Relaxed surfaces of TaGe (P213)

Miller indices refer to the conventional cell with roughly a = 5.1 Å. A slab's termination, or an adsorbate's site, needn't be the most stable one. Unless it was free, the lattice is the bulk crystal's, which may come from another functional.

A (110) slab (12 Ge and 12 Ta atoms), relaxed in PBEsol:
24
Lattice="5.0833 0 0 0 7.1889 0 0 0 25.2805" pbc="T T F"
Ge 1.852 0.925 7.344
Ge 3.044 3.143 8.081
Ta 4.367 0.838 8.281
Ta 0.48 3.506 8.979
Ta 3.132 5.528 9.221
Ge 0.547 6.097 9.693
Ta 2.077 1.04 10.041
Ge 4.641 1.768 10.706
Ge 2.104 3.628 11.032
Ta 4.599 4.412 11.688
Ge 3.077 6.485 11.813
Ta 0.593 7.149 12.487
Ta 3.134 1.837 12.793
Ge 0.535 2.501 13.468
Ta 2.057 4.574 13.593
Ge 4.646 5.358 14.249
Ge 2.1 0.029 14.574
Ta 4.618 0.757 15.239
Ge 3.089 2.889 15.587
Ta 0.59 3.459 16.06
Ta 3.022 5.48 16.301
Ta 1.825 0.96 16.999
Ge 0.502 5.843 17.199
Ge 4.394 0.873 17.936

A (100) slab (12 Ge and 12 Ta atoms), relaxed in PBEsol:
24
Lattice="5.0833 0 0 0 5.0833 0 0 0 28.7288" pbc="T T F"
Ge 1.724 2.099 7.482
Ta 4.228 3.029 7.709
Ge 4.611 0.401 8.424
Ta 2.009 4.557 8.581
Ta 3.137 1.998 9.967
Ge 0.539 3.044 10.116
Ge 3.045 4.61 11.038
Ta 0.549 0.547 11.096
Ge 2.035 2.056 12.601
Ta 4.516 3.121 12.553
Ge 4.588 0.51 13.58
Ta 1.984 4.534 13.65
Ta 3.099 1.992 15.079
Ge 0.495 3.051 15.148
Ge 3.048 4.598 16.128
Ta 0.567 0.579 16.176
Ta 4.534 3.088 17.633
Ge 2.038 2.068 17.69
Ge 4.544 0.503 18.613
Ta 1.946 4.539 18.762
Ta 3.074 2.015 20.148
Ge 0.472 2.943 20.304
Ta 0.855 0.488 21.02
Ge 3.359 4.641 21.247

A (201) slab (20 Ge and 20 Ta atoms), relaxed in PBEsol:
40
Lattice="5.0833 0 0 0 11.3666 0 0 0 24.689" pbc="T T F"
Ge 3.05 4.055 7.398
Ge 1.75 1.022 7.595
Ta 2.132 9.656 7.731
Ge 4.732 10.357 7.741
Ge 0.595 7.455 7.784
Ta 3.167 6.612 7.869
Ta 0.483 4.825 8.057
Ta 4.29 1.86 8.206
Ta 1.977 2.695 9.695
Ge 3.11 8.456 9.833
Ta 3.143 11.138 9.837
Ge 2.024 5.453 10.036
Ge 4.555 3.591 10.173
Ta 0.594 9.316 10.201
Ge 0.538 0.649 10.388
Ta 4.551 6.405 10.378
Ge 3.015 1.635 11.99
Ta 1.983 7.191 12.063
Ta 3.089 4.31 12.186
Ge 2.053 10.031 12.238
Ta 0.548 2.51 12.503
Ge 4.595 8.156 12.451
Ta 4.525 10.996 12.626
Ge 0.473 5.185 12.699
Ta 2.009 0.415 14.311
Ge 3.08 6.17 14.302
Ge 2.014 3.229 14.516
Ta 3.136 8.871 14.488
Ge 4.566 1.367 14.653
Ta 0.602 7.048 14.852
Ge 0.569 9.73 14.856
Ta 4.518 4.125 14.994
Ta 1.749 4.96 16.483
Ta 3.025 1.994 16.632
Ta 0.626 0.208 16.82
Ge 2.19 7.829 16.948
Ge 3.136 10.732 16.905
Ta 4.673 8.531 16.958
Ge 4.291 5.798 17.094
Ge 0.508 2.765 17.291

A (111) slab (16 Ge and 16 Ta atoms), relaxed in PBEsol with the first 14 atoms held:
32
Lattice="7.1889 0 0 3.5944 6.2257 0 0 0 26.2825" pbc="T T F"
Ge 4.292 0.403 11.166
Ge 1.797 2.308 11.166
Ge 4.694 3.515 11.166
Ta 6.397 1.618 12.026
Ta 9.778 4.731 12.026
Ta 5.392 6.103 12.026
Ge 7.189 4.15 12.963
Ta 3.594 2.075 13.32
Ge 5.392 0.233 14.101
Ge 1.1 1.44 14.101
Ge 4.292 4.553 14.101
Ta 6.184 2.655 14.961
Ta 8.986 4.028 14.961
Ta 6.397 5.768 14.961
Ta 0 0 7.665
Ge 7.929 2.396 8.199
Ge 5.299 4.386 8.199
Ge 8.338 5.669 8.199
Ta 2.581 0.56 9.129
Ta 5.413 1.955 9.129
Ta 2.789 3.71 9.129
Ge 0 0 10.108
Ta 7.189 4.15 10.271
Ge 3.594 2.075 15.868
Ta 0 0 16.2
Ge 7.886 2.548 17.088
Ge 5.452 4.348 17.088
Ge 8.228 5.555 17.088
Ta 2.455 0.643 17.781
Ta 5.404 1.804 17.781
Ta 2.924 3.778 17.781
Ge 0 0 18.914

A (210) slab (20 Ge and 20 Ta atoms), relaxed in PBEsol:
40
Lattice="5.0833 0 0 0 11.3666 0 0 0 26.7076" pbc="T T F"
Ge 3.058 1.607 7.749
Ge 2.008 6.004 8.125
Ta 0.581 2.002 8.578
Ta 2.041 10.659 8.9
Ta 4.51 6.271 9.085
Ta 3.088 3.725 9.322
Ge 2.897 8.264 9.362
Ge 4.639 11.159 9.42
Ge 0.51 4.076 10.14
Ge 2.053 1.396 10.567
Ta 0.497 8.845 10.56
Ta 2.043 6.05 10.885
Ta 4.553 1.894 11.366
Ta 3.105 10.467 11.439
Ge 4.615 6.569 11.695
Ge 3.049 3.869 12.068
Ge 0.483 10.896 12.41
Ge 2.031 8.207 12.613
Ta 0.561 4.267 12.987
Ta 1.969 1.532 13.187
Ta 4.511 8.698 13.52
Ta 3.103 5.963 13.72
Ge 4.573 2.023 14.095
Ge 3.025 10.701 14.298
Ge 0.507 6.361 14.64
Ge 2.073 3.661 15.013
Ta 2.011 8.336 15.341
Ta 0.563 11.13 15.268
Ta 4.584 4.18 15.822
Ta 3.039 1.385 16.148
Ge 4.595 8.834 16.141
Ge 3.052 6.154 16.568
Ge 0.356 1.966 17.345
Ge 2.098 10.438 17.288
Ta 0.547 6.504 17.386
Ta 1.968 3.959 17.623
Ta 4.583 10.937 17.807
Ta 3.123 8.228 18.13
Ge 4.55 4.226 18.583
Ge 0.516 8.623 18.959

A (221) slab (28 Ge and 28 Ta atoms), relaxed in PBEsol with the first 20 atoms held:
56
Lattice="7.1889 0 0 3.5944 10.7833 0 0 0 26.4877" pbc="T T F"
Ta 6.397 3.066 11.413
Ge 7.189 5.758 11.625
Ge 4.694 9.451 11.764
Ta 1.797 1.391 11.886
Ge 8.986 8.289 12.093
Ta 6.184 0.071 12.26
Ta 3.594 3.859 12.533
Ge 4.292 6.456 12.611
Ta 6.397 7.859 13.107
Ge 7.189 10.551 13.32
Ge 8.289 3.46 13.458
Ta 8.986 6.184 13.581
Ge 5.392 2.298 13.787
Ta 6.184 4.863 13.954
Ta 3.594 8.651 14.228
Ge 0.697 0.465 14.306
Ta 2.802 1.868 14.802
Ge 3.594 4.56 15.014
Ge 8.289 8.253 15.153
Ta 5.392 0.193 15.275
Ge 7.858 2.881 7.413
Ta 7.138 0.392 7.639
Ge 2.715 6.855 8.046
Ta 2.808 4.187 8.2
Ge 4.698 0.011 8.351
Ta 5.456 2.617 8.614
Ge 5.279 9.596 8.7
Ta 2.528 1.378 8.884
Ta 7.306 4.936 9.131
Ge 7.749 7.572 9.298
Ta 9.931 9.038 9.693
Ge 7.189 0.948 10.018
Ge 4.764 4.742 9.96
Ta 5.289 7.407 10.176
Ge 1.829 3.49 10.479
Ta 2.609 6.026 10.66
Ta 7.176 9.819 10.746
Ge 4.288 1.639 10.931
Ge 5.402 7.077 15.461
Ta 6.2 9.654 15.72
Ta 7.224 2.639 15.934
Ge 7.871 5.256 16.019
Ta 2.834 6.706 16.464
Ge 3.568 9.347 16.606
Ge 4.642 2.233 16.972
Ta 5.373 4.974 16.982
Ta 2.464 3.679 17.235
Ge 1.864 1.103 17.266
Ta 7.267 7.454 17.585
Ge 7.889 10.051 17.885
Ta 6.537 0.663 18.028
Ta 5.323 9.564 18.452
Ge 6.468 3.228 18.584
Ge 4.834 6.989 18.643
Ta 9.771 8.388 18.786
Ge 2.425 5.769 18.961
